Relaxed structures: P-6m2 WC(10-11) on P6/mmm LaZn5(10-10)

4 cells of WC(10-11) on 2 of LaZn5(10-10), with [11-2-3] along [0001]; the film is strained by +3.2% and −0.3% in the plane and −0.7% along its normal. The learned potential PET-MAD placed the film on the substrate, for up to three pairs of terminations. DFT then relaxed up to 6 Å on each side of the interface, with the rest of the substrate held and the rest of the film rigid, and the same atoms of each slab alone.

The interface (28 C, 6 La, 28 W and 30 Zn atoms), relaxed in r2SCAN+rVV10:
92
Lattice="4.1829 0 0 0 10.8196 0 0 0 40.32" pbc="T T F"
Zn 2.087 1.277 7.351
Zn 2.086 4.127 7.354
Zn 2.087 6.687 7.351
Zn 2.086 9.537 7.354
Zn 4.177 2.7 7.704
Zn 4.177 8.11 7.704
La 0 5.407 9.364
La 0 10.817 9.364
Zn 2.089 2.702 9.525
Zn 2.089 8.112 9.525
Zn 4.181 2.702 10.992
Zn 4.181 8.111 10.992
Zn 2.09 1.341 11.765
Zn 2.091 4.071 11.759
Zn 2.09 6.751 11.765
Zn 2.091 9.48 11.759
Zn 0 0 12.505
Zn 0 5.41 12.505
Zn 2.091 0 14.067
La 0 2.705 14.067
Zn 2.091 5.41 14.067
La 0 8.115 14.067
Zn 0.002 5.401 15.818
Zn 4.179 10.807 15.926
Zn 2.176 1.423 16.171
Zn 1.991 6.811 16.259
Zn 1.976 9.439 16.36
Zn 2.222 4.056 16.451
Zn 0.305 2.606 17.244
Zn 3.865 8.044 17.22
Zn 2.827 3.393 18.891
Zn 1.253 8.702 18.868
La 3.027 0.207 19.091
La 0.693 5.515 19.083
Zn 0.864 2.37 19.793
Zn 3.283 7.909 19.824
W 3.382 3.401 21.577
W 2.437 6.064 21.645
W 1.347 8.795 21.551
W 0.365 0.616 21.672
C 0.325 5.311 21.801
C 2.441 10.716 21.811
C 1.298 2.598 21.889
C 3.449 8.01 21.885
W 2.348 1.426 23.405
W 1.276 4.127 23.397
W 0.261 6.835 23.401
W 3.386 9.531 23.402
C 0.251 0.658 23.75
C 3.369 3.357 23.714
C 2.341 6.061 23.728
C 1.293 8.763 23.71
W 0.203 2.183 25.296
W 3.338 4.885 25.29
W 2.298 7.59 25.292
W 1.252 10.292 25.292
C 2.279 1.405 25.591
C 1.232 4.111 25.587
C 0.189 6.815 25.59
C 3.327 9.518 25.589
W 3.284 0.231 27.154
W 2.239 2.936 27.154
W 1.193 5.641 27.154
W 0.147 8.346 27.154
C 0.14 2.162 27.464
C 3.277 4.867 27.464
C 2.231 7.572 27.464
C 1.185 10.277 27.464
W 1.147 0.989 29.032
W 0.101 3.694 29.032
W 3.239 6.399 29.032
W 2.193 9.103 29.032
C 3.22 0.211 29.33
C 2.174 2.916 29.33
C 1.129 5.621 29.33
C 0.083 8.326 29.33
W 3.191 1.746 30.927
W 2.145 4.451 30.927
W 1.099 7.156 30.927
W 0.053 9.861 30.927
C 1.097 0.97 31.211
C 0.051 3.675 31.211
C 3.189 6.38 31.211
C 2.143 9.085 31.211
W 1.104 2.524 32.748
W 0.058 5.229 32.748
W 3.195 7.934 32.748
W 2.15 10.639 32.748
C 3.088 1.712 33.032
C 2.042 4.417 33.032
C 0.997 7.122 33.032
C 4.134 9.827 33.032

The strained slab of P-6m2 WC(10-11) alone (28 C and 28 W atoms), relaxed in r2SCAN+rVV10:
56
Lattice="4.1829 0 0 0 10.8196 0 0 0 25.6" pbc="T T F"
W 0.332 0.666 7.103
W 3.469 3.371 7.103
W 2.423 6.076 7.103
W 1.377 8.781 7.103
C 1.328 2.587 7.318
C 0.283 5.291 7.318
C 3.42 7.996 7.318
C 2.374 10.701 7.318
W 2.342 1.414 8.874
W 1.296 4.119 8.874
W 0.25 6.824 8.874
W 3.388 9.529 8.874
C 0.25 0.643 9.165
C 3.387 3.348 9.165
C 2.341 6.052 9.165
C 1.295 8.757 9.165
W 0.205 2.171 10.746
W 3.342 4.875 10.746
W 2.297 7.58 10.746
W 1.251 10.285 10.746
C 2.283 1.394 11.051
C 1.237 4.099 11.051
C 0.192 6.804 11.051
C 3.329 9.509 11.051
W 3.29 0.221 12.612
W 2.244 2.926 12.612
W 1.198 5.631 12.612
W 0.152 8.336 12.612
C 0.145 2.152 12.923
C 3.282 4.857 12.923
C 2.236 7.562 12.923
C 1.19 10.267 12.923
W 1.152 0.979 14.491
W 0.106 3.684 14.491
W 3.244 6.388 14.491
W 2.198 9.093 14.491
C 3.225 0.201 14.788
C 2.179 2.906 14.788
C 1.134 5.611 14.788
C 0.088 8.316 14.788
W 3.196 1.737 16.385
W 2.15 4.441 16.385
W 1.104 7.146 16.385
W 0.058 9.851 16.385
C 1.102 0.96 16.669
C 0.057 3.665 16.669
C 3.194 6.37 16.669
C 2.148 9.075 16.669
W 1.109 2.514 18.206
W 0.063 5.219 18.206
W 3.2 7.924 18.206
W 2.155 10.629 18.206
C 3.093 1.702 18.49
C 2.047 4.407 18.49
C 1.002 7.112 18.49
C 4.139 9.817 18.49

The interface (28 C, 6 La, 28 W and 30 Zn atoms), relaxed in r2SCAN+rVV10:
92
Lattice="4.1829 0 0 0 10.8196 0 0 0 38.4" pbc="T T F"
La 4.181 2.705 6.533
La 4.181 8.115 6.533
Zn 2.088 0 6.622
Zn 2.088 5.41 6.622
Zn 4.179 0.002 8.071
Zn 4.179 5.412 8.071
Zn 2.088 1.387 8.844
Zn 2.088 4.02 8.841
Zn 2.088 6.797 8.844
Zn 2.088 9.43 8.841
Zn 4.18 2.704 9.63
Zn 4.18 8.114 9.63
La 0.002 0 11.16
Zn 2.089 2.702 11.167
La 0.002 5.41 11.16
Zn 2.089 8.112 11.167
Zn 0 2.705 12.686
Zn 0 8.115 12.686
Zn 2.091 1.353 13.467
Zn 2.091 4.057 13.467
Zn 2.091 6.762 13.467
Zn 2.091 9.467 13.467
Zn 0.008 5.443 14.23
Zn 4.147 0.019 14.264
Zn 2.003 10.709 15.695
La 4.16 2.876 15.815
La 0.156 8.012 15.819
Zn 2.097 5.372 15.994
Zn 4.021 0.148 16.949
Zn 4.003 5.511 17.798
Zn 2.621 9.072 17.941
Zn 1.853 1.016 18.045
Zn 2.076 3.925 18.328
Zn 1.789 6.818 18.512
Zn 3.884 2.143 18.785
Zn 0.57 9.61 18.806
W 0.543 4.903 20.411
W 3.691 7.602 20.413
W 1.659 2.199 20.5
W 2.644 10.361 20.473
C 2.627 4.139 20.697
C 1.592 6.842 20.676
C 3.724 1.459 20.754
C 0.525 9.562 20.782
W 2.588 5.673 22.223
W 1.551 8.374 22.24
W 0.504 0.271 22.278
W 3.656 2.983 22.27
C 0.5 4.91 22.541
C 3.635 7.602 22.528
C 1.558 2.201 22.593
C 2.593 10.309 22.576
W 2.555 1.022 24.148
W 1.51 3.736 24.14
W 0.459 6.434 24.124
W 3.598 9.131 24.134
C 0.445 0.244 24.444
C 3.586 2.955 24.439
C 2.536 5.659 24.422
C 1.489 8.357 24.425
W 0.408 1.779 25.997
W 3.546 4.484 25.997
W 2.5 7.188 25.997
W 1.454 9.893 25.997
C 2.492 1.005 26.308
C 1.446 3.71 26.308
C 0.401 6.415 26.308
C 3.538 9.12 26.308
W 2.454 2.536 27.876
W 1.408 5.241 27.876
W 0.362 7.946 27.876
W 3.5 10.651 27.876
C 0.344 1.758 28.173
C 3.481 4.463 28.173
C 2.435 7.168 28.173
C 1.39 9.873 28.173
W 1.36 0.589 29.77
W 0.314 3.294 29.77
W 3.451 5.999 29.77
W 2.406 8.704 29.77
C 2.404 2.518 30.054
C 1.358 5.222 30.054
C 0.312 7.927 30.054
C 3.45 10.632 30.054
W 3.456 1.367 31.591
W 2.411 4.071 31.591
W 1.365 6.776 31.591
W 0.319 9.481 31.591
C 1.258 0.555 31.875
C 0.212 3.26 31.875
C 3.349 5.965 31.875
C 2.303 8.67 31.875

The interface (28 C, 6 La, 28 W and 30 Zn atoms), relaxed in r2SCAN+rVV10:
92
Lattice="4.1829 0 0 0 10.8196 0 0 0 40.32" pbc="T T F"
Zn 4.174 5.402 7.218
Zn 4.174 10.812 7.218
Zn 2.084 1.282 7.986
Zn 2.086 4.118 7.991
Zn 2.084 6.692 7.986
Zn 2.086 9.527 7.991
Zn 4.177 2.699 8.321
Zn 4.177 8.109 8.321
Zn 2.09 2.702 10.164
La 0.002 5.408 10.2
Zn 2.09 8.112 10.164
La 0.002 10.818 10.2
Zn 4.182 2.702 11.733
Zn 4.182 8.112 11.733
Zn 2.091 1.353 12.475
Zn 2.091 4.057 12.475
Zn 2.091 6.762 12.475
Zn 2.091 9.467 12.475
Zn 0 0 13.255
Zn 0 5.41 13.255
Zn 2.077 5.377 14.836
La 4.13 8.057 14.848
Zn 1.98 10.775 14.831
La 4.1 2.725 14.968
Zn 3.949 10.74 16.446
Zn 2.029 6.925 16.846
Zn 4.104 5.464 16.868
Zn 1.827 1.304 17.042
Zn 2.058 4.002 16.998
Zn 1.812 9.458 17.277
Zn 3.881 8.174 18.181
Zn 1.198 2.817 18.943
La 3.645 0.391 19.544
La 1.527 5.951 19.648
Zn 3.2 3.459 20.245
Zn 1.16 8.866 20.171
W 1.008 2.595 21.744
W 3.099 8.027 21.789
W 4.088 5.354 21.895
W 1.997 10.738 21.889
C 3.064 1.836 21.957
C 1.997 4.557 21.989
C 0.976 7.275 21.979
C 4.091 9.954 21.972
W 4.054 0.679 23.589
W 3.01 3.357 23.587
W 1.959 6.086 23.601
W 0.924 8.774 23.602
C 0.905 2.599 23.889
C 4.029 5.296 23.947
C 2.998 8.009 23.897
C 1.946 10.708 23.938
W 1.911 1.429 25.481
W 0.872 4.124 25.478
W 4.004 6.835 25.487
W 2.963 9.539 25.482
C 3.986 0.649 25.774
C 2.942 3.349 25.771
C 1.895 6.057 25.779
C 0.851 8.759 25.779
W 3.953 2.178 27.342
W 2.907 4.883 27.342
W 1.861 7.588 27.342
W 0.815 10.293 27.342
C 1.853 1.405 27.652
C 0.808 4.109 27.652
C 3.945 6.814 27.652
C 2.899 9.519 27.652
W 2.861 0.231 29.221
W 1.815 2.936 29.221
W 0.769 5.641 29.221
W 3.906 8.346 29.221
C 3.888 2.158 29.518
C 2.842 4.863 29.518
C 1.797 7.568 29.518
C 0.751 10.273 29.518
W 0.721 0.989 31.115
W 3.858 3.694 31.115
W 2.813 6.399 31.115
W 1.767 9.104 31.115
C 2.811 0.212 31.399
C 1.765 2.917 31.399
C 0.72 5.622 31.399
C 3.857 8.327 31.399
W 2.817 1.766 32.936
W 1.772 4.471 32.936
W 0.726 7.176 32.936
W 3.863 9.881 32.936
C 0.619 0.955 33.22
C 3.756 3.66 33.22
C 2.71 6.364 33.22
C 1.664 9.069 33.22
